Relaxed surfaces of IrSn3 (Cmce)

Miller indices refer to the conventional cell with roughly a = 17.2 Å, b = 6.4 Å, c = 6.4 Å. A slab's termination, or an adsorbate's site, needn't be the most stable one. Unless it was free, the lattice is the bulk crystal's, which may come from another functional.

A (100) slab (8 Ir and 24 Sn atoms), relaxed in r2SCAN:
32
Lattice="6.377 0 0 0 6.3701 0 0 0 28.767" pbc="T T F"
Sn 1.754 1.433 6.943
Sn 4.942 1.752 6.943
Sn 1.435 4.618 6.943
Sn 4.623 4.937 6.943
Ir 0 0 8.67
Ir 3.189 3.185 8.67
Sn 4.193 1.002 10.001
Sn 1.004 2.183 10.001
Sn 5.373 4.187 10.001
Sn 2.184 5.368 10.001
Ir 0 0 11.505
Ir 3.189 3.185 11.505
Sn 2.045 1.135 12.958
Sn 5.234 2.05 12.958
Sn 1.143 4.32 12.958
Sn 4.332 5.235 12.958
Sn 1.143 1.135 15.809
Sn 4.332 2.05 15.809
Sn 2.045 4.32 15.809
Sn 5.234 5.235 15.809
Ir 3.189 0 17.262
Ir 0 3.185 17.262
Sn 5.373 1.002 18.766
Sn 2.184 2.183 18.766
Sn 4.193 4.187 18.766
Sn 1.004 5.368 18.766
Ir 3.189 0 20.097
Ir 0 3.185 20.097
Sn 1.435 1.433 21.824
Sn 4.623 1.752 21.824
Sn 1.754 4.618 21.824
Sn 4.942 4.937 21.824

A (111) slab (24 Ir and 72 Sn atoms), relaxed in r2SCAN:
96
Lattice="9.2031 0 0 4.4092 17.4797 0 0 0 27.403" pbc="T T F"
Sn 1.516 4.45 7.141
Sn 4.749 17.173 7.175
Sn 2.075 7.23 7.886
Sn 3.943 14.425 7.867
Sn 9.53 11.547 8.045
Sn 7.205 2.869 8.14
Sn 4.437 4.229 8.055
Sn 5.355 7.235 8.219
Sn 7.519 15.963 8.173
Sn 6.816 12.921 8.261
Sn 10.452 15.993 8.802
Sn 8.214 7.201 8.871
Ir 7.828 0.443 9.104
Ir 8.932 4.67 9.137
Ir 10.009 9.159 9.146
Ir 11.089 13.421 9.157
Sn 5.56 10.205 9.426
Sn 3.385 1.491 9.513
Ir 2.408 3.987 9.824
Ir 3.55 8.435 9.797
Ir 4.648 12.73 9.819
Ir 5.766 17.218 9.786
Sn 9.573 2.233 10.113
Sn 11.793 10.967 10.055
Sn 4.103 5.912 10.706
Sn 6.285 14.711 10.743
Sn 5.987 1.406 10.824
Sn 6.785 4.685 10.803
Sn 8.163 10.147 10.792
Sn 8.962 13.406 10.785
Sn 9.967 5.333 11.525
Sn 10.646 8.074 11.526
Sn 12.167 14.067 11.515
Sn 12.854 16.812 11.471
Sn 2.342 0.123 12.305
Sn 3.123 3.167 12.322
Sn 4.545 8.845 12.286
Sn 5.318 11.875 12.304
Sn 7.172 7.495 12.404
Sn 9.375 16.245 12.391
Sn 11.084 11.155 12.83
Sn 8.868 2.424 12.869
Ir 7.855 4.981 13.349
Ir 8.965 9.356 13.346
Ir 10.057 13.725 13.322
Ir 6.779 0.621 13.362
Sn 7.995 11.912 13.515
Sn 5.791 3.175 13.555
Sn 5.616 14.87 13.848
Sn 3.413 6.134 13.888
Ir 4.629 17.425 14.041
Ir 1.351 4.321 14.081
Ir 2.442 8.69 14.057
Ir 3.552 13.065 14.054
Sn 11.743 15.622 14.534
Sn 9.527 6.891 14.573
Sn 2.033 1.801 15.012
Sn 4.236 10.551 14.999
Sn 4.657 0.443 15.098
Sn 6.09 6.171 15.099
Sn 6.862 9.201 15.117
Sn 8.284 14.879 15.081
Sn 7.757 1.234 15.932
Sn 8.444 3.979 15.888
Sn 9.965 9.972 15.877
Sn 10.644 12.712 15.878
Sn 2.446 4.64 16.618
Sn 3.244 7.899 16.611
Sn 4.623 13.361 16.6
Sn 5.42 16.64 16.579
Sn 5.123 3.335 16.66
Sn 7.305 12.133 16.697
Sn 8.818 7.079 17.348
Sn 11.038 15.813 17.29
Ir 5.641 0.828 17.617
Ir 6.76 5.316 17.584
Ir 7.857 9.611 17.606
Ir 8.999 14.059 17.579
Sn 8.023 16.555 17.89
Sn 5.848 7.841 17.977
Ir 9.522 4.625 18.246
Ir 8.374 0.123 18.299
Ir 10.602 8.887 18.257
Ir 11.678 13.376 18.266
Sn 3.194 10.845 18.532
Sn 0.956 2.053 18.6
Sn 4.592 5.125 19.142
Sn 3.889 2.083 19.23
Sn 6.053 10.81 19.184
Sn 6.971 13.817 19.348
Sn 4.202 15.177 19.263
Sn 1.877 6.499 19.358
Sn 7.464 3.621 19.536
Sn 9.332 10.816 19.517
Sn 6.659 0.872 20.228
Sn 9.892 13.596 20.262

A (401) slab (12 Ir and 36 Sn atoms), relaxed in r2SCAN:
48
Lattice="6.3701 0 0 3.1851 15.4019 0 0 0 25.028" pbc="T T F"
Sn 4.504 13.035 7.36
Sn 7.929 12.666 7.473
Sn 4.378 1.864 7.713
Ir 6.378 14.815 7.996
Sn 1.475 5.845 8.216
Sn 1.2 1.25 8.287
Ir 6.312 3.617 8.43
Sn 4.381 5.404 8.707
Sn 4.834 10.455 8.917
Sn 8.194 10.193 9.127
Sn 8.612 15.028 9.562
Ir 3.209 12.571 9.845
Sn 2.084 3.652 10.165
Ir 3.196 1.188 10.251
Sn 5.412 14.025 10.342
Sn 4.553 7.757 10.571
Sn 5.238 2.906 10.755
Sn 7.659 7.287 10.889
Ir 6.38 9.743 11.222
Sn 7.382 12.341 11.423
Sn 4.234 11.385 12.04
Sn 1.107 1.105 12.059
Ir 3.194 14.034 12.179
Sn 5.262 5.343 12.399
Sn 4.293 0.378 12.629
Ir 3.176 7.089 12.849
Sn 2.078 4.616 12.969
Sn 2.136 9.738 12.989
Sn 5.358 8.782 13.605
Ir 6.36 11.38 13.806
Sn 5.081 13.836 14.14
Sn 4.317 2.815 14.273
Sn 8.187 13.366 14.457
Sn 7.328 7.098 14.686
Ir 6.359 4.533 14.777
Sn 1.102 2.069 14.863
Ir 3.161 8.552 15.183
Sn 4.129 6.095 15.467
Sn 4.546 10.93 15.901
Sn 7.906 10.668 16.111
Sn 5.175 0.317 16.321
Ir 3.243 2.104 16.598
Sn 1.985 4.471 16.741
Sn 4.895 15.278 16.812
Ir 6.362 6.308 17.032
Sn 5.178 3.857 17.315
Sn 4.811 8.457 17.555
Sn 1.867 8.088 17.668

A (311) slab (12 Ir and 36 Sn atoms), relaxed in r2SCAN:
48
Lattice="9.0136 0 0 2.2608 10.966 0 0 0 24.9398" pbc="T T F"
Sn 1.602 3.446 7.32
Sn 7.461 3.455 7.365
Sn 6.776 10.652 7.645
Ir 2.389 1.102 8.286
Ir 6.632 1.108 8.254
Sn 4.509 2.696 8.475
Sn 2.228 6.257 8.549
Sn 3.768 9.603 8.862
Sn 9.773 9.611 8.865
Sn 6.801 5.791 9.096
Sn 9.028 1.81 9.429
Ir 4.527 7.124 9.865
Ir 9.027 7.146 9.907
Sn 6.77 8.743 9.859
Sn 9.583 4.54 10.613
Sn 3.93 4.6 10.652
Sn 2.996 0.972 10.849
Sn 6.095 1.009 10.83
Sn 2.275 7.827 11.342
Ir 4.508 9.441 11.576
Ir 9.049 9.466 11.573
Sn 6.752 3.72 11.948
Sn 0.013 0.015 11.969
Sn 5.352 6.938 12.461
Sn 8.193 6.953 12.479
Sn 2.258 2.91 12.971
Sn 6.793 10.171 12.992
Ir 4.496 4.426 13.366
Ir 9.037 4.451 13.363
Sn 2.257 6.064 13.598
Sn 5.189 1.916 14.11
Sn 8.288 1.954 14.09
Sn 9.615 9.291 14.288
Sn 3.962 9.351 14.327
Ir 4.518 6.745 15.033
Sn 6.775 5.149 15.081
Ir 9.018 6.767 15.074
Sn 2.256 1.116 15.511
Sn 6.744 8.1 15.844
Sn 3.772 4.281 16.075
Sn 9.777 4.288 16.078
Sn 2.303 7.635 16.391
Sn 6.775 0.23 16.465
Ir 4.652 1.817 16.686
Ir 8.895 1.824 16.653
Sn 6.769 3.239 17.294
Sn 2.929 10.446 17.619
Sn 6.084 10.437 17.575
